Relaxed structures from a DFT study of MoHF4 adsorbed on Mo(110)

They can include metastable forms and reference structures, such as a clean host or a free molecule. Learned potentials proposed many of the starting structures, and made any amorphous part.

A slab (F4HMo65), relaxed in rev-vdW-DF2 with the first 32 atoms held:
70
Lattice="10.9074 0 0 -3.6358 10.2836 0 0 0 25" pbc="T T F"
Mo 0 0 6
Mo 2.727 0 6
Mo 5.454 0 6
Mo 8.181 0 6
Mo -0.909 2.571 6
Mo 1.818 2.571 6
Mo 4.545 2.571 6
Mo 7.272 2.571 6
Mo -1.818 5.142 6
Mo 0.909 5.142 6
Mo 3.636 5.142 6
Mo 6.363 5.142 6
Mo -2.727 7.713 6
Mo 0 7.713 6
Mo 2.727 7.713 6
Mo 5.454 7.713 6
Mo 0.909 1.285 8.226
Mo 3.636 1.285 8.226
Mo 6.363 1.285 8.226
Mo 9.089 1.285 8.226
Mo 0 3.856 8.226
Mo 2.727 3.856 8.226
Mo 5.454 3.856 8.226
Mo 8.181 3.856 8.226
Mo -0.909 6.427 8.226
Mo 1.818 6.427 8.226
Mo 4.545 6.427 8.226
Mo 7.272 6.427 8.226
Mo -1.818 8.998 8.226
Mo 0.909 8.998 8.226
Mo 3.636 8.998 8.226
Mo 6.363 8.998 8.226
Mo 4.573 2.611 10.43
Mo -0.915 10.276 10.432
Mo 5.435 0.018 10.473
Mo 8.181 0.001 10.457
Mo -0.887 2.554 10.473
Mo 1.842 2.559 10.473
Mo 7.288 2.564 10.465
Mo -1.809 5.13 10.463
Mo 0.91 5.143 10.457
Mo 6.366 5.146 10.476
Mo 3.624 5.155 10.465
Mo -0.025 7.724 10.474
Mo 2.703 7.727 10.473
Mo 5.439 7.717 10.463
Mo 8.161 7.684 10.455
Mo -3.617 10.264 10.474
Mo 6.423 1.294 12.602
Mo 9.096 1.281 12.595
Mo 8.191 3.846 12.603
Mo 0.002 3.856 12.587
Mo 2.715 3.916 12.602
Mo 5.466 3.874 12.568
Mo -0.902 6.367 12.591
Mo 1.811 6.432 12.595
Mo 4.531 6.433 12.604
Mo 7.252 6.4 12.574
Mo 3.635 9 12.587
Mo 6.303 8.985 12.591
Mo 0.936 1.251 12.708
Mo 3.704 1.381 12.653
Mo -1.874 8.919 12.676
Mo 0.868 9.012 12.708
H 3.915 1.677 14.458
Mo 2.832 0.148 14.638
F 1.083 1.21 14.813
F -2.011 8.732 14.791
F 0.781 9.138 14.815
F 3.053 0.461 16.51

A slab (F4HMo65), relaxed in rev-vdW-DF2 with the first 32 atoms held:
70
Lattice="10.9074 0 0 -3.6358 10.2836 0 0 0 25" pbc="T T F"
Mo 0 0 6
Mo 2.727 0 6
Mo 5.454 0 6
Mo 8.181 0 6
Mo -0.909 2.571 6
Mo 1.818 2.571 6
Mo 4.545 2.571 6
Mo 7.272 2.571 6
Mo -1.818 5.142 6
Mo 0.909 5.142 6
Mo 3.636 5.142 6
Mo 6.363 5.142 6
Mo -2.727 7.713 6
Mo 0 7.713 6
Mo 2.727 7.713 6
Mo 5.454 7.713 6
Mo 0.909 1.285 8.226
Mo 3.636 1.285 8.226
Mo 6.363 1.285 8.226
Mo 9.089 1.285 8.226
Mo 0 3.856 8.226
Mo 2.727 3.856 8.226
Mo 5.454 3.856 8.226
Mo 8.181 3.856 8.226
Mo -0.909 6.427 8.226
Mo 1.818 6.427 8.226
Mo 4.545 6.427 8.226
Mo 7.272 6.427 8.226
Mo -1.818 8.998 8.226
Mo 0.909 8.998 8.226
Mo 3.636 8.998 8.226
Mo 6.363 8.998 8.226
Mo 2.757 0.015 10.432
Mo 0.903 5.139 10.446
Mo 10.905 0.003 10.458
Mo 1.817 2.573 10.453
Mo 4.558 2.582 10.465
Mo 7.267 2.57 10.472
Mo 9.991 2.574 10.45
Mo 3.639 5.143 10.457
Mo 6.356 5.143 10.464
Mo 9.07 5.141 10.463
Mo -0.001 7.737 10.478
Mo 2.712 7.726 10.483
Mo 5.471 7.701 10.485
Mo 8.181 7.681 10.461
Mo 1.825 10.28 10.47
Mo 4.542 10.281 10.463
Mo 0.878 1.322 12.596
Mo 3.66 1.275 12.58
Mo 6.354 1.267 12.613
Mo 9.083 1.28 12.605
Mo 0.028 3.804 12.584
Mo 8.158 3.839 12.573
Mo 2.718 3.87 12.595
Mo 5.445 3.854 12.602
Mo -0.882 6.345 12.588
Mo 1.855 6.406 12.57
Mo 4.577 6.418 12.609
Mo -1.822 9.023 12.613
Mo 3.612 8.999 12.612
Mo 6.33 9.049 12.59
Mo 7.265 6.455 12.769
Mo 0.926 8.949 12.784
H 2.18 0.414 13.675
F -0.624 6.231 14.726
Mo -1.711 7.923 14.759
F 7.58 6.663 14.891
F 0.153 8.777 14.894
F -2.662 9.178 15.786

A slab (F4HMo65), relaxed in rev-vdW-DF2 with the first 32 atoms held:
70
Lattice="10.9074 0 0 -3.6358 10.2836 0 0 0 25" pbc="T T F"
Mo 0 0 6
Mo 2.727 0 6
Mo 5.454 0 6
Mo 8.181 0 6
Mo -0.909 2.571 6
Mo 1.818 2.571 6
Mo 4.545 2.571 6
Mo 7.272 2.571 6
Mo -1.818 5.142 6
Mo 0.909 5.142 6
Mo 3.636 5.142 6
Mo 6.363 5.142 6
Mo -2.727 7.713 6
Mo 0 7.713 6
Mo 2.727 7.713 6
Mo 5.454 7.713 6
Mo 0.909 1.285 8.226
Mo 3.636 1.285 8.226
Mo 6.363 1.285 8.226
Mo 9.089 1.285 8.226
Mo 0 3.856 8.226
Mo 2.727 3.856 8.226
Mo 5.454 3.856 8.226
Mo 8.181 3.856 8.226
Mo -0.909 6.427 8.226
Mo 1.818 6.427 8.226
Mo 4.545 6.427 8.226
Mo 7.272 6.427 8.226
Mo -1.818 8.998 8.226
Mo 0.909 8.998 8.226
Mo 3.636 8.998 8.226
Mo 6.363 8.998 8.226
Mo 2.726 0.001 10.445
Mo 4.572 2.603 10.447
Mo 8.159 7.676 10.447
Mo 5.435 0.019 10.475
Mo 8.18 0.001 10.455
Mo -0.883 2.553 10.476
Mo 1.846 2.566 10.467
Mo 7.291 2.563 10.465
Mo -1.804 5.126 10.465
Mo 0.907 5.142 10.455
Mo 6.362 5.142 10.475
Mo 3.622 5.159 10.463
Mo -0.024 7.724 10.475
Mo 2.699 7.732 10.475
Mo 5.433 7.72 10.463
Mo -3.622 10.259 10.467
Mo 6.433 1.294 12.592
Mo 9.108 1.282 12.604
Mo 0.01 3.84 12.604
Mo 8.197 3.844 12.6
Mo 2.705 3.922 12.584
Mo 5.471 3.887 12.561
Mo -0.893 6.358 12.592
Mo 1.808 6.437 12.596
Mo 4.53 6.438 12.602
Mo 7.249 6.401 12.561
Mo 3.623 9.005 12.596
Mo 6.294 8.996 12.584
Mo 0.967 1.244 12.729
Mo 3.698 1.378 12.652
Mo -1.885 8.909 12.652
Mo 0.868 9.027 12.728
Mo 2.647 0.057 14.648
H 1.132 1.129 14.587
F 3.953 1.605 14.769
F -2.013 8.593 14.769
F 0.725 9.128 14.828
F 2.422 0.216 16.542

A slab (F4HMo65), relaxed in rev-vdW-DF2 with the first 32 atoms held:
70
Lattice="10.9074 0 0 -3.6358 10.2836 0 0 0 25" pbc="T T F"
Mo 0 0 6
Mo 2.727 0 6
Mo 5.454 0 6
Mo 8.181 0 6
Mo -0.909 2.571 6
Mo 1.818 2.571 6
Mo 4.545 2.571 6
Mo 7.272 2.571 6
Mo -1.818 5.142 6
Mo 0.909 5.142 6
Mo 3.636 5.142 6
Mo 6.363 5.142 6
Mo -2.727 7.713 6
Mo 0 7.713 6
Mo 2.727 7.713 6
Mo 5.454 7.713 6
Mo 0.909 1.285 8.226
Mo 3.636 1.285 8.226
Mo 6.363 1.285 8.226
Mo 9.089 1.285 8.226
Mo 0 3.856 8.226
Mo 2.727 3.856 8.226
Mo 5.454 3.856 8.226
Mo 8.181 3.856 8.226
Mo -0.909 6.427 8.226
Mo 1.818 6.427 8.226
Mo 4.545 6.427 8.226
Mo 7.272 6.427 8.226
Mo -1.818 8.998 8.226
Mo 0.909 8.998 8.226
Mo 3.636 8.998 8.226
Mo 6.363 8.998 8.226
Mo 4.564 2.593 10.44
Mo 8.159 7.669 10.434
Mo 2.729 0.001 10.465
Mo 5.447 0.008 10.469
Mo -0.894 2.555 10.472
Mo 1.827 2.564 10.464
Mo 7.285 2.56 10.459
Mo -1.811 5.134 10.485
Mo 0.913 5.141 10.458
Mo 3.633 5.149 10.461
Mo 6.366 5.133 10.487
Mo -0.001 7.714 10.47
Mo 2.709 7.726 10.473
Mo 5.444 7.718 10.45
Mo -3.63 10.272 10.471
Mo 4.542 10.281 10.459
Mo 3.685 1.335 12.605
Mo 6.4 1.294 12.602
Mo 9.078 1.315 12.6
Mo 0.079 3.794 12.599
Mo 8.226 3.813 12.642
Mo 2.725 3.887 12.601
Mo 5.444 3.856 12.576
Mo -0.869 6.37 12.619
Mo 1.778 6.422 12.599
Mo 4.56 6.418 12.604
Mo 7.192 6.488 12.615
Mo -1.829 8.979 12.592
Mo 3.626 9.002 12.584
Mo 6.357 8.976 12.598
Mo 0.921 8.991 12.746
Mo 0.904 1.284 12.752
F 8.439 5.575 14.092
H 3.647 1.317 14.469
Mo -1.025 10.1 14.648
F 1.042 1.097 14.888
F 0.715 9.059 14.882
F -1.79 8.992 15.99

A slab (F4HMo65), relaxed in rev-vdW-DF2 with the first 32 atoms held:
70
Lattice="10.9074 0 0 -3.6358 10.2836 0 0 0 25" pbc="T T F"
Mo 0 0 6
Mo 2.727 0 6
Mo 5.454 0 6
Mo 8.181 0 6
Mo -0.909 2.571 6
Mo 1.818 2.571 6
Mo 4.545 2.571 6
Mo 7.272 2.571 6
Mo -1.818 5.142 6
Mo 0.909 5.142 6
Mo 3.636 5.142 6
Mo 6.363 5.142 6
Mo -2.727 7.713 6
Mo 0 7.713 6
Mo 2.727 7.713 6
Mo 5.454 7.713 6
Mo 0.909 1.285 8.226
Mo 3.636 1.285 8.226
Mo 6.363 1.285 8.226
Mo 9.089 1.285 8.226
Mo 0 3.856 8.226
Mo 2.727 3.856 8.226
Mo 5.454 3.856 8.226
Mo 8.181 3.856 8.226
Mo -0.909 6.427 8.226
Mo 1.818 6.427 8.226
Mo 4.545 6.427 8.226
Mo 7.272 6.427 8.226
Mo -1.818 8.998 8.226
Mo 0.909 8.998 8.226
Mo 3.636 8.998 8.226
Mo 6.363 8.998 8.226
Mo 0.935 5.189 10.429
Mo 2.709 0.017 10.47
Mo 5.438 0.008 10.455
Mo 10.896 0.013 10.471
Mo 1.814 2.577 10.467
Mo 4.551 2.574 10.455
Mo 7.28 2.555 10.465
Mo 9.992 2.56 10.462
Mo -1.819 5.145 10.459
Mo 3.647 5.133 10.451
Mo 6.378 5.129 10.467
Mo -0.01 7.721 10.485
Mo 2.726 7.725 10.486
Mo 5.457 7.704 10.461
Mo 8.178 7.715 10.456
Mo 4.531 10.268 10.456
Mo 9.039 1.224 12.639
Mo 3.642 1.256 12.596
Mo 6.321 1.287 12.592
Mo -0.011 3.863 12.573
Mo 2.731 3.878 12.589
Mo 5.491 3.852 12.601
Mo 1.896 6.367 12.611
Mo 4.527 6.435 12.598
Mo 7.316 6.428 12.606
Mo -0.953 6.476 12.623
Mo 0.867 9.037 12.639
Mo 3.633 8.985 12.575
Mo 6.362 8.963 12.595
Mo -1.897 9.061 12.601
Mo 8.156 3.876 12.72
Mo 0.935 1.278 12.758
F 0.645 7.27 14.09
H 8.477 3.696 14.607
F 9.066 1.233 14.745
Mo -0.755 2.949 14.696
F 0.731 1.518 14.897
F -0.05 4.286 15.802
